Relaxed structures from a DFT study of HF adsorbed on GaAs(100)-(2×2), ending in As dimers with one H each

They can include metastable forms and reference structures, such as a clean host or a free molecule. Learned potentials proposed many of the starting structures, and made any amorphous part.

A slab (As40FGa32H9), relaxed in r2SCAN+rVV10 with the first 36 atoms held:
82
Lattice="11.2952 0 0 0 11.2952 0 0 0 31" pbc="T T F"
H 3.93 3.989 5
H 10.189 4.482 5
H 9.578 9.637 5
H 4.541 10.13 5
As 6.582 0.918 6.049
As 1.889 1.906 6.049
As 0.935 6.565 6.049
As 7.537 7.554 6.049
As 3.645 3.647 6.444
As 10.473 4.824 6.444
As 9.293 9.295 6.444
As 4.826 10.472 6.444
Ga 2.819 0.202 7.573
Ga 5.653 2.621 7.573
Ga 0.199 2.83 7.589
Ga 2.625 5.642 7.589
Ga 8.466 5.85 7.573
Ga 0.005 8.269 7.573
Ga 5.846 8.477 7.589
Ga 8.273 11.289 7.589
As 9.883 1.412 8.899
As 7.059 4.236 8.864
As 4.236 7.059 8.899
As 1.412 9.883 8.864
As 4.236 1.412 9.125
As 9.883 7.059 9.125
As 1.412 4.236 9.158
As 7.059 9.883 9.158
Ga 0 0 10.434
Ga 5.648 0 10.434
Ga 2.824 2.824 10.434
Ga 8.471 2.824 10.434
Ga 0 5.648 10.434
Ga 5.648 5.648 10.434
Ga 2.824 8.471 10.434
Ga 8.471 8.471 10.434
As 4.29 4.191 11.838
As 9.83 4.279 11.84
As 9.933 9.842 11.838
As 4.185 9.926 11.841
As 1.454 1.36 11.85
As 7.019 1.461 11.856
As 7.099 7.01 11.852
As 1.37 7.11 11.853
Ga 8.491 0 13.119
Ga 11.269 2.815 13.109
Ga 2.848 5.65 13.109
Ga 5.63 8.472 13.116
Ga 5.651 2.85 13.404
Ga 8.466 5.625 13.401
Ga 11.293 8.496 13.399
Ga 2.822 11.273 13.401
As 1.416 4.226 14.428
As 9.882 1.412 14.481
As 4.24 7.057 14.476
As 7.069 9.873 14.451
As 4.237 1.412 14.872
As 7.057 4.239 14.912
As 9.876 7.065 14.863
As 1.403 9.892 14.904
Ga 0.225 5.606 16.033
Ga 11.254 0.242 16.111
Ga 8.502 2.586 16.103
Ga 2.576 2.853 16.068
Ga 5.621 5.899 16.109
Ga 2.871 8.261 16.077
Ga 8.243 8.502 16.098
Ga 5.896 11.263 16.069
As 10.482 3.655 17.218
As 3.634 4.824 17.225
As 4.84 9.298 17.223
As 9.285 10.473 17.239
As 7.545 0.915 17.631
As 0.923 1.919 17.632
As 1.901 6.566 17.564
As 6.575 7.562 17.648
H 10.17 4.022 18.651
H 3.928 4.496 18.671
H 11.133 7 18.724
F 10.234 7.263 18.674
H 4.5 9.643 18.654
H 9.599 10.129 18.674

A slab (As40FGa32H9), relaxed in r2SCAN+rVV10 with the first 36 atoms held:
82
Lattice="11.2952 0 0 0 11.2952 0 0 0 31" pbc="T T F"
H 3.93 3.989 5
H 10.189 4.482 5
H 9.578 9.637 5
H 4.541 10.13 5
As 6.582 0.918 6.049
As 1.889 1.906 6.049
As 0.935 6.565 6.049
As 7.537 7.554 6.049
As 3.645 3.647 6.444
As 10.473 4.824 6.444
As 9.293 9.295 6.444
As 4.826 10.472 6.444
Ga 2.819 0.202 7.573
Ga 5.653 2.621 7.573
Ga 0.199 2.83 7.589
Ga 2.625 5.642 7.589
Ga 8.466 5.85 7.573
Ga 0.005 8.269 7.573
Ga 5.846 8.477 7.589
Ga 8.273 11.289 7.589
As 9.883 1.412 8.899
As 7.059 4.236 8.864
As 4.236 7.059 8.899
As 1.412 9.883 8.864
As 4.236 1.412 9.125
As 9.883 7.059 9.125
As 1.412 4.236 9.158
As 7.059 9.883 9.158
Ga 0 0 10.434
Ga 5.648 0 10.434
Ga 2.824 2.824 10.434
Ga 8.471 2.824 10.434
Ga 0 5.648 10.434
Ga 5.648 5.648 10.434
Ga 2.824 8.471 10.434
Ga 8.471 8.471 10.434
As 4.289 4.19 11.838
As 9.832 4.278 11.841
As 9.932 9.842 11.838
As 4.183 9.928 11.84
As 1.452 1.363 11.851
As 7.019 1.462 11.856
As 7.102 7.009 11.851
As 1.37 7.11 11.853
Ga 8.497 0.006 13.119
Ga 11.27 2.816 13.116
Ga 2.847 5.649 13.109
Ga 5.631 8.472 13.109
Ga 5.649 2.848 13.404
Ga 8.466 5.622 13.402
Ga 0.002 8.501 13.399
Ga 2.818 11.273 13.4
As 1.415 4.232 14.437
As 7.059 9.885 14.443
As 9.893 1.403 14.489
As 4.245 7.055 14.466
As 4.232 1.414 14.873
As 7.059 4.234 14.911
As 9.875 7.068 14.866
As 1.407 9.89 14.902
Ga 0.209 5.596 16.047
Ga 11.268 0.23 16.129
Ga 8.5 2.574 16.099
Ga 2.574 2.854 16.078
Ga 5.622 5.897 16.099
Ga 2.862 8.245 16.064
Ga 8.231 8.516 16.08
Ga 5.883 11.261 16.072
As 10.477 3.639 17.223
As 3.64 4.829 17.226
As 4.824 9.292 17.218
As 9.286 10.474 17.239
As 7.538 0.909 17.631
As 0.927 1.914 17.647
As 1.889 6.553 17.565
As 6.57 7.566 17.633
H 10.162 4.009 18.654
H 3.938 4.505 18.672
H 1.45 8.611 18.733
F 1.187 9.51 18.69
H 4.485 9.634 18.651
H 9.601 10.131 18.674

A slab (As40FGa32H9), relaxed in r2SCAN+rVV10 with the first 36 atoms held:
82
Lattice="11.2952 0 0 0 11.2952 0 0 0 31" pbc="T T F"
H 3.93 3.989 5
H 10.189 4.482 5
H 9.578 9.637 5
H 4.541 10.13 5
As 6.582 0.918 6.049
As 1.889 1.906 6.049
As 0.935 6.565 6.049
As 7.537 7.554 6.049
As 3.645 3.647 6.444
As 10.473 4.824 6.444
As 9.293 9.295 6.444
As 4.826 10.472 6.444
Ga 2.819 0.202 7.573
Ga 5.653 2.621 7.573
Ga 0.199 2.83 7.589
Ga 2.625 5.642 7.589
Ga 8.466 5.85 7.573
Ga 0.005 8.269 7.573
Ga 5.846 8.477 7.589
Ga 8.273 11.289 7.589
As 9.883 1.412 8.899
As 7.059 4.236 8.864
As 4.236 7.059 8.899
As 1.412 9.883 8.864
As 4.236 1.412 9.125
As 9.883 7.059 9.125
As 1.412 4.236 9.158
As 7.059 9.883 9.158
Ga 0 0 10.434
Ga 5.648 0 10.434
Ga 2.824 2.824 10.434
Ga 8.471 2.824 10.434
Ga 0 5.648 10.434
Ga 5.648 5.648 10.434
Ga 2.824 8.471 10.434
Ga 8.471 8.471 10.434
As 4.287 4.193 11.84
As 9.831 4.28 11.84
As 9.935 9.838 11.839
As 4.184 9.927 11.84
As 1.454 1.362 11.851
As 7.018 1.462 11.854
As 7.101 7.01 11.853
As 1.371 7.109 11.854
Ga 8.495 0.003 13.111
Ga 11.277 2.823 13.11
Ga 2.847 5.651 13.116
Ga 5.624 8.467 13.113
Ga 5.651 2.85 13.402
Ga 8.469 5.625 13.402
Ga 0.002 8.496 13.403
Ga 2.818 11.269 13.4
As 1.411 4.237 14.441
As 7.063 9.88 14.438
As 9.89 1.411 14.47
As 4.239 7.057 14.481
As 4.228 1.418 14.867
As 7.057 4.24 14.907
As 9.883 7.059 14.872
As 1.411 9.883 14.909
Ga 11.269 0.249 16.1
Ga 8.52 2.601 16.081
Ga 2.578 2.863 16.076
Ga 0.235 5.609 16.075
Ga 5.615 5.888 16.112
Ga 2.849 8.225 16.098
Ga 8.226 8.5 16.074
Ga 5.854 11.239 16.051
As 10.477 3.65 17.233
As 3.635 4.827 17.228
As 4.827 9.283 17.225
As 9.293 10.469 17.219
As 7.543 0.898 17.562
As 0.923 1.918 17.634
As 1.892 6.558 17.631
As 6.575 7.56 17.64
H 10.134 3.983 18.662
H 3.953 4.482 18.663
H 4.516 9.65 18.657
H 9.587 10.146 18.665
H 7.72 2.405 19.349
F 7.841 3.228 19.784
